Relaxed surfaces of Mn3Fe9Sn8 (R-3m)

Miller indices refer to the conventional cell with roughly a = 10.7 Å, c = 20.1 Å. A slab's termination, or an adsorbate's site, needn't be the most stable one. Unless it was free, the lattice is the bulk crystal's, which may come from another functional.

A (0001) slab (36 Fe, 12 Mn and 32 Sn atoms, net moment 135.1 μB), relaxed in r2SCAN with the first 24 atoms held:
80
Lattice="10.823 0 0 -5.4115 9.373 0 0 0 25.6628" pbc="T T F"
Fe 4.148 0.748 11.635
Fe 6.675 0.748 11.635
Fe 2.721 3.219 11.635
Fe 8.101 3.219 11.635
Fe -1.416 5.431 11.638
Fe 1.416 5.431 11.638
Fe 3.985 5.407 11.635
Fe 6.838 5.407 11.635
Fe 0 7.884 11.638
Mn 1.402 0.81 11.675
Mn 9.421 0.81 11.675
Mn 5.411 7.754 11.675
Sn 5.411 3.124 11.792
Sn 0 3.171 11.831
Sn -2.666 7.788 11.831
Sn 2.666 7.788 11.831
Sn 0 6.249 13.832
Sn 2.751 1.588 13.888
Sn 8.072 1.588 13.888
Sn 5.411 6.196 13.888
Sn 0 0 14.019
Sn 5.411 0.052 13.963
Sn 2.751 4.66 13.963
Sn 8.072 4.66 13.963
Sn 0 0 7.047
Sn -2.69 4.696 7.077
Sn 2.69 4.696 7.077
Sn 0 9.355 7.077
Sn 5.411 3.124 7.206
Sn 0 3.23 7.189
Sn -2.614 7.758 7.189
Sn 2.614 7.758 7.189
Sn 2.741 1.582 9.289
Sn 8.082 1.582 9.289
Sn 0 6.249 9.314
Sn 5.411 6.208 9.289
Fe 5.411 1.515 9.491
Mn 0 1.624 9.452
Fe 4.018 3.929 9.491
Fe 6.805 3.929 9.491
Fe -1.446 3.968 9.525
Fe 1.446 3.968 9.525
Fe -2.698 6.137 9.525
Fe 2.698 6.137 9.525
Mn -4.005 8.561 9.452
Fe -1.252 8.642 9.525
Fe 1.252 8.642 9.525
Mn 4.005 8.561 9.452
Sn 5.411 3.124 15.783
Sn 0 3.108 15.921
Sn -2.72 7.819 15.921
Sn 2.72 7.819 15.921
Fe 1.377 0.795 16.208
Fe 4.016 0.827 16.214
Fe 6.807 0.827 16.214
Fe 9.446 0.795 16.208
Fe 2.724 3.065 16.214
Fe 8.099 3.065 16.214
Mn -1.404 5.438 16.246
Mn 1.404 5.438 16.246
Fe 4.119 5.481 16.214
Fe 6.704 5.481 16.214
Fe 5.411 7.783 16.208
Mn 0 7.87 16.246
Fe 4.094 2.364 18.138
Fe 6.729 2.364 18.138
Fe 5.411 4.645 18.138
Fe 2.678 0.125 18.173
Fe 8.145 0.125 18.173
Fe 1.447 2.256 18.173
Fe 9.376 2.256 18.173
Fe 4.181 6.992 18.173
Fe 6.642 6.992 18.173
Mn 0 4.533 18.488
Mn -1.486 7.107 18.488
Mn 1.486 7.107 18.488
Sn 0 0 18.706
Sn 5.411 0.104 18.737
Sn 2.796 4.635 18.737
Sn 8.027 4.635 18.737

A (10-11) slab (36 Fe, 12 Mn and 32 Sn atoms, net moment 134.6 μB), relaxed in r2SCAN:
80
Lattice="9.1556 0 0 -2.7587 8.7301 0 0 0 29.4623" pbc="T T F"
Sn 1.55 2.128 7.006
Sn 4.834 6.611 7.006
Mn 3.247 4.33 7.124
Mn 0.489 4.637 7.334
Mn 2.122 6.867 7.334
Fe 9.131 0.018 7.48
Sn -0.686 7.212 7.472
Fe 6.633 0.34 7.642
Fe 8.071 2.303 7.642
Sn 5.379 2.767 7.593
Sn 4.286 0.235 8.999
Sn 7.464 4.572 8.999
Fe 1.606 0.574 9.325
Fe 6.333 7.025 9.325
Fe 3.073 2.669 9.407
Fe 4.778 4.995 9.407
Fe 0.545 2.931 9.61
Sn 1.989 5.251 9.586
Fe 3.766 7.328 9.61
Sn 7.989 0.855 9.824
Fe 3.115 1.079 11.349
Fe 6.306 5.435 11.349
Sn -1.122 7.531 11.313
Sn 4.856 3.151 11.356
Fe 2.093 3.484 11.624
Fe 3.705 5.684 11.624
Fe 0.624 1.417 11.651
Fe 5.234 7.708 11.651
Sn -0.669 3.82 11.87
Sn 2.553 8.217 11.87
Sn 7.494 1.217 13.264
Sn 1.568 5.56 13.288
Mn -1.249 5.883 13.521
Mn 0.411 8.148 13.521
Fe 4.807 1.629 13.57
Fe 6.292 3.656 13.57
Mn -2.283 8.382 13.743
Sn 2.015 1.95 13.848
Fe 3.754 3.958 13.838
Sn 5.144 6.221 13.848
Fe 6.282 2.106 15.625
Sn -1.136 4.114 15.614
Sn 2.132 8.573 15.614
Mn 0.404 6.413 15.719
Mn 2.128 0.181 15.941
Fe 3.743 2.409 15.892
Fe 5.228 4.435 15.892
Mn 6.866 6.646 15.941
Sn 8.467 0.504 16.174
Sn 2.541 4.847 16.198
Sn 1.549 2.244 17.592
Sn 4.724 6.577 17.592
Fe 6.33 0.38 17.839
Fe 7.942 2.58 17.839
Fe 0.255 4.647 17.811
Fe 2.042 7.086 17.811
Fe 3.729 0.629 18.113
Sn 5.179 2.914 18.106
Fe 6.921 4.985 18.113
Sn -0.757 7.263 18.149
Sn 2.047 5.209 19.638
Sn 8.046 0.813 19.877
Fe 0.335 3.133 19.853
Fe 3.511 7.467 19.853
Fe 5.257 1.069 20.055
Fe 6.962 3.395 20.055
Fe -0.727 5.49 20.137
Fe 0.943 7.769 20.137
Sn 2.571 1.492 20.464
Sn 5.749 5.829 20.464
Fe 1.964 3.761 21.82
Fe 3.402 5.724 21.82
Sn 4.656 3.297 21.87
Fe 0.904 6.046 21.982
Sn -1.193 7.583 21.99
Mn 0.391 1.427 22.128
Mn 5.154 7.927 22.128
Mn 6.789 1.734 22.339
Sn -0.67 3.936 22.456
Sn 2.442 8.183 22.456
